Relaxed surfaces of NiCo3Nb4Sn4 (P-43m)

Miller indices refer to the conventional cell with roughly a = 5.9 Å. A slab's termination, or an adsorbate's site, needn't be the most stable one. Unless it was free, the lattice is the bulk crystal's, which may come from another functional.

A (110) slab (9 Co, 12 Nb, 3 Ni and 12 Sn atoms), relaxed in r2SCAN with the first 12 atoms held:
36
Lattice="5.941 0 0 0 8.4019 0 0 0 25.3188" pbc="T T F"
Sn 4.469 0 11.608
Co 2.971 2.1 11.627
Nb 1.511 4.201 11.591
Sn 4.469 4.201 11.647
Co 2.971 6.301 11.627
Nb 1.511 0 11.664
Co 0 0 13.728
Sn 1.472 2.12 13.728
Nb 4.43 2.064 13.728
Ni 0 4.201 13.728
Sn 1.472 6.282 13.728
Nb 4.43 6.338 13.728
Sn 4.6 0 7.181
Sn 4.578 4.201 7.186
Nb 1.61 0 7.517
Co 2.955 2.091 7.622
Nb 1.558 4.201 7.575
Co 2.955 6.311 7.622
Nb 4.394 2.142 9.448
Nb 4.394 6.26 9.448
Ni -0.001 0 9.514
Co 0.026 4.201 9.523
Sn 1.425 2.079 9.58
Sn 1.425 6.323 9.58
Sn 4.435 0 15.801
Co 2.987 2.092 15.835
Sn 4.409 4.201 15.755
Co 2.987 6.31 15.835
Nb 1.481 0 15.864
Nb 1.458 4.201 15.945
Co 5.899 4.201 17.742
Ni 5.916 0 17.785
Nb 4.465 2.126 17.793
Nb 4.465 6.276 17.793
Sn 1.562 2.094 18.154
Sn 1.562 6.307 18.154

A (111) slab (9 Co, 12 Nb, 3 Ni and 12 Sn atoms), relaxed in r2SCAN with the first 12 atoms held:
36
Lattice="8.4019 0 0 4.2009 7.2762 0 0 0 23.3936" pbc="T T F"
Nb 8.402 2.468 10.82
Nb 6.338 6.042 10.82
Nb 10.466 6.042 10.82
Nb 4.201 2.425 10.88
Ni 0 0 11.692
Co 4.201 0 11.692
Co 2.1 3.638 11.692
Co 6.301 3.638 11.692
Sn 2.081 1.202 12.542
Sn 6.321 1.202 12.542
Sn 4.201 4.873 12.542
Sn 8.402 4.851 12.574
Nb 2.014 1.163 7.487
Nb 6.388 1.163 7.487
Nb 4.201 4.951 7.487
Nb 8.402 4.851 7.593
Ni 4.201 2.425 8.166
Co 8.402 2.395 8.262
Co 6.275 6.079 8.262
Co 10.529 6.079 8.262
Sn 4.201 0.047 9.087
Sn 2.141 3.614 9.087
Sn 6.26 3.614 9.087
Sn 0 0 9.175
Nb 0 0 14.348
Nb 4.201 0.045 14.302
Nb 2.139 3.616 14.302
Nb 6.263 3.616 14.302
Co 2.106 1.216 15.073
Co 6.296 1.216 15.073
Co 4.201 4.844 15.073
Ni 8.402 4.851 15.099
Sn 4.201 2.425 15.949
Sn 8.402 2.429 15.884
Sn 6.305 6.062 15.884
Sn 10.499 6.062 15.884

A (100) slab (12 Co, 16 Nb, 4 Ni and 16 Sn atoms), relaxed in r2SCAN:
48
Lattice="5.941 0 0 0 11.882 0 0 0 26.662" pbc="T T F"
Ni 0.071 11.878 7.595
Co 2.614 8.872 7.668
Sn 4.354 10.463 8.637
Sn 1.641 1.488 8.675
Sn 4.791 4.681 8.739
Sn 1.061 7.12 8.675
Nb 4.501 1.669 9.008
Nb 1.417 10.298 8.983
Nb 1.925 4.257 9.115
Nb 4.046 7.607 9.11
Co 3.023 0.038 10.382
Co 0.098 2.969 10.376
Co 2.937 5.927 10.446
Co 5.82 8.889 10.372
Nb 1.586 1.532 11.734
Nb 1.474 7.471 11.748
Nb 4.39 10.359 11.714
Nb 4.423 4.397 11.781
Sn 4.533 1.468 11.895
Sn 1.446 10.42 11.859
Sn 1.468 4.469 11.969
Sn 4.434 7.4 11.959
Co 3.037 2.974 13.328
Ni 5.92 5.936 13.344
Co 2.904 8.915 13.334
Ni 0.021 11.877 13.318
Sn 1.507 1.459 14.703
Sn 4.473 10.41 14.693
Sn 4.495 4.479 14.803
Sn 1.408 7.409 14.767
Nb 4.467 1.53 14.914
Nb 1.551 4.418 14.948
Nb 4.355 7.473 14.928
Nb 1.518 10.338 14.881
Co 3.004 11.868 16.216
Co 0.121 2.948 16.29
Co 2.918 5.979 16.28
Co 5.843 8.91 16.286
Nb 4.016 10.198 17.547
Nb 1.895 1.666 17.553
Nb 4.525 4.357 17.679
Nb 1.44 7.61 17.654
Sn 1.15 10.622 17.923
Sn 4.88 1.179 17.987
Sn 1.587 4.522 18.025
Sn 4.3 7.429 17.987
Co 3.327 2.931 18.994
Ni 5.87 5.937 19.067

A (221) slab (18 Co, 24 Nb, 6 Ni and 24 Sn atoms), relaxed in r2SCAN with the first 28 atoms held:
72
Lattice="8.4019 0 0 4.2009 12.6028 0 0 0 26.6933" pbc="T T F"
Sn 4.201 7.721 11.346
Nb 2.137 1.376 11.351
Nb 6.265 1.376 11.351
Sn 8.402 7.708 11.382
Co 4.201 2.801 11.854
Ni 8.402 2.801 11.854
Sn 2.081 4.188 12.345
Sn 6.321 4.188 12.345
Nb 8.402 10.539 12.324
Nb 4.201 10.514 12.392
Co 6.301 11.903 12.845
Co 10.502 11.903 12.845
Sn 8.402 0.719 13.326
Nb 6.265 6.977 13.331
Nb 10.539 6.977 13.331
Sn 4.201 0.707 13.362
Co 4.201 8.402 13.835
Ni 8.402 8.402 13.835
Nb 4.201 3.537 14.304
Sn 6.321 9.789 14.325
Sn 10.483 9.789 14.325
Nb 8.402 3.513 14.373
Co 2.1 4.901 14.825
Co 6.301 4.901 14.825
Sn 4.201 6.308 15.343
Sn 8.402 6.321 15.306
Nb 6.265 12.578 15.311
Nb 10.539 12.578 15.311
Nb 2.05 2.871 7.616
Nb 6.352 2.871 7.616
Ni 4.201 4.138 8.023
Co 8.402 4.088 8.085
Sn 2.084 5.75 8.162
Sn 6.317 5.75 8.162
Nb 4.201 11.942 8.475
Nb 8.402 11.895 8.542
Co 2.087 0.647 8.899
Co 6.315 0.647 8.899
Sn 8.402 2.033 9.446
Sn 4.201 2.062 9.374
Nb 6.342 8.318 9.415
Nb 10.462 8.318 9.415
Ni 4.201 9.773 9.812
Co 8.402 9.786 9.846
Nb 4.201 4.933 10.35
Nb 8.402 4.953 10.3
Sn 6.276 11.138 10.357
Sn 10.527 11.138 10.357
Co 6.3 6.339 10.858
Co 10.504 6.339 10.858
Ni 4.201 1.401 15.793
Co 8.402 1.419 15.792
Sn 2.122 2.777 16.238
Sn 6.28 2.777 16.238
Nb 4.201 9.246 16.351
Nb 8.402 9.226 16.402
Co 6.297 10.53 16.724
Co 10.506 10.53 16.724
Nb 2.061 5.557 17.358
Nb 6.341 5.557 17.358
Sn 4.201 11.947 17.538
Sn 8.402 11.951 17.517
Ni 4.201 6.982 17.785
Co 8.402 6.966 17.759
Nb 8.402 2.109 18.145
Sn 6.301 8.367 18.132
Sn 10.503 8.367 18.132
Nb 4.201 2.115 18.218
Co 2.107 3.474 18.598
Co 6.295 3.474 18.598
Sn 4.201 4.804 19.191
Sn 8.402 4.789 19.228

A (210) slab (24 Co, 32 Nb, 8 Ni and 32 Sn atoms), relaxed in r2SCAN:
96
Lattice="11.882 0 0 0 13.2845 0 0 0 25.4076" pbc="T T F"
Co 0.175 4.092 7.616
Co 3.132 10.744 7.613
Sn 4.685 12.804 7.849
Sn 7.544 6.025 7.919
Sn 1.654 6.18 7.874
Sn 10.564 12.681 7.918
Nb 4.511 5.901 8.288
Nb 10.463 5.888 8.264
Nb 7.56 12.537 8.313
Nb 1.622 12.568 8.284
Ni 5.848 7.919 8.815
Co 8.806 1.229 8.885
Co 2.9 1.28 8.867
Ni 11.763 7.913 8.855
Sn 10.367 3.178 9.248
Sn 4.478 3.256 9.217
Sn 1.425 9.837 9.248
Sn 7.417 9.877 9.229
Nb 1.487 3.439 9.375
Nb 7.432 3.398 9.364
Nb 4.409 10.099 9.39
Nb 10.327 10.052 9.394
Co 3.022 5.35 10.078
Co 8.939 5.265 10.071
Co 0.032 11.919 10.08
Co 5.991 11.969 10.066
Nb 4.353 0.641 10.641
Nb 10.292 0.612 10.678
Nb 1.459 7.293 10.72
Nb 7.39 7.304 10.698
Sn 1.382 0.725 10.775
Sn 7.32 0.73 10.801
Sn 10.328 7.336 10.766
Sn 4.404 7.393 10.759
Ni 5.884 2.71 11.359
Ni 11.819 2.69 11.376
Co 2.911 9.333 11.387
Co 8.872 9.326 11.366
Sn 7.393 4.65 12.038
Nb 10.359 4.642 12.012
Nb 4.416 4.679 12.015
Nb 1.501 11.278 11.959
Nb 7.443 11.285 11.973
Sn 1.458 4.649 12.055
Sn 4.451 11.316 12.058
Sn 10.394 11.287 12.07
Co 2.93 0.015 12.708
Co 5.912 6.645 12.682
Co 11.853 6.64 12.726
Co 8.871 13.269 12.7
Sn 4.453 1.998 13.337
Sn 10.392 1.969 13.35
Nb 1.502 2 13.435
Nb 7.442 2.007 13.448
Sn 1.452 8.635 13.37
Nb 4.418 8.643 13.396
Sn 7.399 8.635 13.352
Nb 10.357 8.606 13.392
Co 2.931 3.958 14.042
Co 8.852 3.951 14.021
Ni 5.878 10.595 14.032
Ni 11.825 10.574 14.049
Sn 4.387 5.949 14.642
Sn 10.345 5.892 14.649
Sn 1.379 12.555 14.607
Sn 7.323 12.559 14.633
Nb 1.449 5.981 14.71
Nb 7.4 5.992 14.687
Nb 4.351 12.673 14.73
Nb 10.294 12.643 14.767
Co 0.05 1.315 15.341
Co 5.973 1.365 15.327
Co 8.963 7.935 15.33
Co 2.998 8.019 15.336
Nb 4.386 3.232 16.013
Nb 10.35 3.185 16.018
Nb 7.428 9.845 16.033
Nb 1.491 9.886 16.043
Sn 1.476 3.408 16.179
Sn 7.366 3.448 16.16
Sn 10.419 10.028 16.191
Sn 4.426 10.106 16.16
Co 8.841 12.005 16.541
Co 2.865 12.055 16.522
Ni 5.822 5.372 16.553
Ni 11.789 5.366 16.593
Nb 1.619 0.748 17.094
Nb 7.563 0.717 17.124
Nb 4.522 7.396 17.144
Nb 10.452 7.384 17.12
Sn 4.623 0.603 17.489
Sn 7.595 7.104 17.533
Sn 1.603 7.259 17.489
Sn 10.626 0.48 17.559
Co 9.073 2.541 17.795
Co 6.116 9.193 17.792

A (211) slab (15 Co, 20 Nb, 5 Ni and 20 Sn atoms), relaxed in r2SCAN with the first 18 atoms held:
60
Lattice="8.4019 0 0 0 10.2901 0 0 0 26.9293" pbc="T T F"
Sn 0 0.881 12.241
Ni 0 3.43 12.241
Co 4.201 3.43 12.241
Nb 0 6.047 12.241
Sn 4.201 0.85 12.263
Nb 4.201 5.988 12.283
Sn 2.081 4.28 13.442
Sn 6.321 4.28 13.442
Nb 2.064 9.418 13.432
Nb 6.338 9.418 13.432
Co 2.1 6.86 13.454
Co 6.301 6.86 13.454
Co 0 0 14.666
Ni 4.201 0 14.666
Nb 0 2.558 14.708
Nb 4.201 2.617 14.666
Sn 0 7.71 14.688
Sn 4.201 7.741 14.666
Sn 0 7.574 7.318
Ni 0 10.178 7.514
Co 4.201 0.255 7.555
Nb 0 2.717 7.56
Nb 4.201 2.56 7.696
Sn 2.011 0.847 8.492
Sn 6.391 0.847 8.492
Co 2.054 3.491 8.636
Co 6.348 3.491 8.636
Nb 2.013 6.011 8.642
Nb 6.389 6.011 8.642
Ni 4.201 6.934 9.734
Sn 4.201 4.398 9.824
Nb 0 9.396 9.802
Nb 4.201 9.539 9.76
Sn 0 4.296 9.896
Co 0 6.825 9.882
Co 2.103 0.02 11.016
Co 6.299 0.02 11.016
Nb 2.158 2.539 10.988
Nb 6.244 2.539 10.988
Sn 2.142 7.737 11.01
Sn 6.26 7.737 11.01
Sn 2.093 0.827 15.769
Sn 6.309 0.827 15.769
Co 2.136 3.4 15.891
Co 6.266 3.4 15.891
Nb 2.099 5.956 15.922
Nb 6.303 5.956 15.922
Co 4.201 6.933 17.019
Ni 0 6.809 17.077
Nb 0 9.491 17.173
Nb 4.201 9.551 17.192
Sn 0 4.137 17.267
Sn 4.201 4.447 17.259
Co 2.059 0.086 18.137
Co 6.343 0.086 18.137
Nb 2.511 2.377 18.111
Nb 5.891 2.377 18.111
Sn 2.119 7.806 18.189
Sn 6.283 7.806 18.189
Sn 0 1.454 19.24

A (310) slab (18 Co, 24 Nb, 6 Ni and 24 Sn atoms), relaxed in r2SCAN with the first 36 atoms held:
72
Lattice="5.941 0 0 0 18.7871 0 0 0 28.8703" pbc="T T F"
Sn 1.472 0.017 12.095
Co 2.971 4.697 12.087
Sn 1.472 9.376 12.078
Nb 4.43 9.426 12.103
Co 2.971 14.09 12.087
Nb 4.43 18.754 12.07
Ni 0 1.879 13.026
Sn 4.469 6.584 13.009
Co 0 11.272 13.026
Nb 1.511 15.985 12.993
Sn 4.469 15.96 13.043
Nb 1.511 6.559 13.059
Nb 4.43 13.118 13.949
Sn 1.472 3.74 13.957
Nb 4.43 3.79 13.982
Co 2.971 8.454 13.965
Sn 1.472 13.168 13.974
Co 2.971 17.848 13.965
Nb 1.511 0.923 14.937
Sn 4.469 0.948 14.888
Co 0 5.636 14.905
Nb 1.511 10.349 14.872
Sn 4.469 10.324 14.922
Ni 0 15.03 14.905
Co 2.971 2.818 15.844
Nb 4.43 7.482 15.828
Co 2.971 12.212 15.844
Sn 1.472 16.891 15.836
Sn 1.472 7.532 15.853
Nb 4.43 16.941 15.861
Co 0 0 16.784
Nb 1.511 4.713 16.751
Sn 4.469 4.688 16.801
Ni 0 9.394 16.784
Nb 1.511 14.074 16.816
Sn 4.469 14.099 16.766
Ni 0.218 0.136 7.697
Sn 1.736 2.133 8.139
Nb 4.589 1.856 8.56
Sn 4.475 17.738 9.141
Nb 1.58 17.914 9.368
Co 5.919 3.693 9.471
Ni 0.005 13.255 9.572
Sn 1.558 5.768 10.03
Sn 1.573 15.077 10.046
Co 3.041 0.907 10.246
Nb 4.468 5.564 10.304
Nb 4.452 15.064 10.3
Sn 4.359 12.087 11.021
Nb 1.485 2.877 11.066
Sn 4.424 2.807 11.243
Nb 1.473 12.202 11.241
Co 0.016 16.907 11.195
Ni 5.893 7.484 11.252
Co 2.952 6.638 17.577
Sn 1.451 11.244 17.645
Nb 4.336 1.805 17.654
Co 2.985 15.98 17.671
Sn 1.333 2.047 17.839
Nb 4.426 11.271 17.795
Nb 1.589 17.925 18.529
Nb 1.625 8.471 18.584
Co 0.085 13.172 18.615
Sn 4.597 17.771 18.836
Sn 4.616 8.314 18.85
Co 2.983 0.851 19.312
Co 3.015 10.402 19.402
Nb 4.448 14.873 19.54
Sn 1.431 15.219 19.706
Nb 1.72 12.331 20.271
Sn 4.777 12.014 20.731
Co 3.166 14.026 21.164

A (110) slab (18 Co, 24 Nb, 6 Ni and 24 Sn atoms), relaxed in r2SCAN:
72
Lattice="8.4019 0 0 0 11.882 0 0 0 27.4558" pbc="T T F"
Sn 0 7.571 7.521
Sn 4.201 7.582 7.483
Nb 0 10.383 7.569
Nb 4.201 10.422 7.643
Co 2.091 9.023 7.672
Co 6.311 9.023 7.672
Sn 2.115 4.347 9.243
Sn 6.287 4.347 9.243
Ni 0 0.032 9.538
Ni 0 5.914 9.513
Nb 2.136 7.351 9.5
Nb 6.266 7.351 9.5
Co 4.201 0.018 9.57
Nb 2.144 1.514 9.587
Nb 6.258 1.514 9.587
Co 4.201 5.969 9.553
Sn 2.079 10.444 9.668
Sn 6.323 10.444 9.668
Nb 0 4.408 11.519
Nb 4.201 4.429 11.465
Sn 0 1.457 11.62
Co 2.097 2.928 11.563
Co 6.305 2.928 11.563
Sn 0 7.401 11.584
Sn 4.201 7.415 11.633
Sn 4.201 1.467 11.668
Co 2.097 8.901 11.73
Co 6.305 8.901 11.73
Nb 4.201 10.35 11.677
Nb 0 10.355 11.743
Sn 2.111 4.453 13.627
Sn 6.291 4.453 13.627
Nb 2.06 1.489 13.734
Nb 6.342 1.489 13.734
Co 0 5.937 13.694
Ni 4.201 5.928 13.694
Nb 2.06 7.43 13.722
Nb 6.342 7.43 13.722
Sn 2.111 10.394 13.829
Sn 6.291 10.394 13.829
Co 0 11.878 13.762
Ni 4.201 11.869 13.762
Co 2.097 2.96 15.726
Co 6.305 2.96 15.726
Nb 0 4.414 15.713
Sn 4.201 1.474 15.823
Nb 4.201 4.409 15.778
Sn 0 7.398 15.835
Sn 4.201 7.408 15.787
Sn 0 1.46 15.872
Co 2.097 8.869 15.893
Co 6.305 8.869 15.893
Nb 0 10.349 15.937
Nb 4.201 10.37 15.991
Sn 2.079 4.503 17.788
Sn 6.323 4.503 17.788
Co 4.201 0.028 17.903
Ni 0 5.973 17.918
Co 4.201 5.959 17.886
Nb 2.144 7.455 17.868
Nb 6.258 7.455 17.868
Ni 0 11.855 17.942
Nb 2.136 1.41 17.956
Nb 6.266 1.41 17.956
Sn 2.115 10.288 18.213
Sn 6.287 10.288 18.213
Co 2.091 3.082 19.784
Co 6.311 3.082 19.784
Nb 4.201 4.481 19.813
Sn 0 1.63 19.935
Nb 0 4.442 19.887
Sn 4.201 1.641 19.973
